Relaxed structures: Fm-3m Pt(100) on Fm-3m Pb(100)

8 cells of Pt(100) on 5 of Pb(100), with [010] along [01-3]; the film is strained by −0.3% and −0.3% in the plane and +0.6% along its normal. The learned potential PET-MAD placed the film on the substrate, for up to three pairs of terminations. DFT then relaxed up to 6 Å on each side of the interface, with the rest of the substrate held and the rest of the film rigid, and the same atoms of each slab alone.

The interface (Pb25Pt48), relaxed in r2SCAN+rVV10:
73
Lattice="3.5091 7.0181 0 -7.0181 3.5091 0 0 0 35.84" pbc="T T F"
Pb -3.511 3.505 6.839
Pb -0.002 3.505 6.839
Pb -3.511 7.014 6.839
Pb -0.002 7.014 6.839
Pb 3.507 7.014 6.839
Pb -1.76 1.749 9.209
Pb -5.269 5.258 9.209
Pb -1.76 5.258 9.209
Pb 1.749 5.258 9.209
Pb -1.76 8.767 9.209
Pb 0 0 11.772
Pb -3.509 3.509 11.772
Pb 0 3.509 11.772
Pb -3.509 7.018 11.772
Pb 0 7.018 11.772
Pb -1.74 1.712 14.026
Pb -1.798 5.249 14.028
Pb -5.222 5.277 14.023
Pb 1.74 5.306 14.025
Pb -1.752 8.77 14.064
Pb 0.025 3.518 16.879
Pb -2.972 2.598 17.079
Pb -6.069 4.029 17.08
Pb -0.893 6.517 17.076
Pb -3.994 7.949 17.077
Pt -0.872 1.737 18.992
Pt -1.753 4.418 18.993
Pt 0.926 5.299 18.991
Pt -5.21 6.129 18.991
Pt -4.372 3.532 19.229
Pt -2.59 7.014 19.226
Pt 0.041 7.918 19.228
Pt -3.496 9.645 19.228
Pt 0.028 3.518 21.03
Pt -2.546 2.666 21.125
Pt -6.138 4.454 21.125
Pt -3.481 5.273 21.129
Pt -0.825 6.092 21.125
Pt 1.782 7.027 21.129
Pt -4.417 7.879 21.124
Pt -1.727 8.782 21.168
Pt -0.844 1.773 23.092
Pt -4.356 3.523 23.076
Pt -1.717 4.39 23.092
Pt 0.899 5.263 23.092
Pt -5.245 6.156 23.092
Pt -2.607 7.023 23.076
Pt 0.033 7.902 23.076
Pt -3.486 9.662 23.076
Pt -2.604 2.641 25.03
Pt 0.028 3.518 25.03
Pt -6.113 4.396 25.03
Pt -3.481 5.273 25.03
Pt -0.849 6.15 25.03
Pt 1.782 7.027 25.03
Pt -4.359 7.905 25.03
Pt -1.727 8.782 25.03
Pt -0.849 1.763 27
Pt -4.358 3.518 27
Pt -1.726 4.395 27
Pt 0.905 5.272 27
Pt -5.236 6.149 27
Pt -2.604 7.027 27
Pt 0.028 7.904 27
Pt -3.481 9.658 27
Pt -2.605 2.642 28.922
Pt 0.027 3.52 28.922
Pt -6.114 4.397 28.922
Pt -3.482 5.274 28.922
Pt -0.85 6.151 28.922
Pt 1.781 7.029 28.922
Pt -4.359 7.906 28.922
Pt -1.728 8.783 28.922

The strained slab of Fm-3m Pt(100) alone (Pt48), relaxed in r2SCAN+rVV10:
48
Lattice="3.5091 7.0181 0 -7.0181 3.5091 0 0 0 23.04" pbc="T T F"
Pt -0.845 1.764 6.688
Pt -4.354 3.519 6.689
Pt -1.722 4.396 6.688
Pt 0.91 5.274 6.689
Pt -5.231 6.151 6.688
Pt -2.599 7.028 6.688
Pt 0.032 7.905 6.688
Pt -3.477 9.66 6.688
Pt -2.599 2.641 8.594
Pt 0.033 3.518 8.594
Pt -6.108 4.396 8.594
Pt -3.477 5.273 8.594
Pt -0.845 6.15 8.594
Pt 1.787 7.027 8.594
Pt -4.354 7.905 8.594
Pt -1.722 8.782 8.594
Pt -0.845 1.764 10.544
Pt -4.354 3.518 10.544
Pt -1.722 4.395 10.544
Pt 0.91 5.272 10.544
Pt -5.231 6.15 10.544
Pt -2.599 7.027 10.544
Pt 0.032 7.904 10.544
Pt -3.477 9.659 10.544
Pt -2.599 2.64 12.503
Pt 0.033 3.518 12.503
Pt -6.108 4.395 12.503
Pt -3.477 5.272 12.503
Pt -0.845 6.149 12.503
Pt 1.787 7.027 12.503
Pt -4.354 7.904 12.503
Pt -1.722 8.781 12.503
Pt -0.845 1.762 14.473
Pt -4.354 3.517 14.473
Pt -1.722 4.394 14.473
Pt 0.91 5.271 14.473
Pt -5.231 6.149 14.473
Pt -2.599 7.026 14.473
Pt 0.033 7.903 14.473
Pt -3.476 9.658 14.473
Pt -2.6 2.642 16.395
Pt 0.032 3.519 16.395
Pt -6.109 4.396 16.395
Pt -3.477 5.273 16.395
Pt -0.846 6.151 16.395
Pt 1.786 7.028 16.395
Pt -4.355 7.905 16.395
Pt -1.723 8.783 16.395
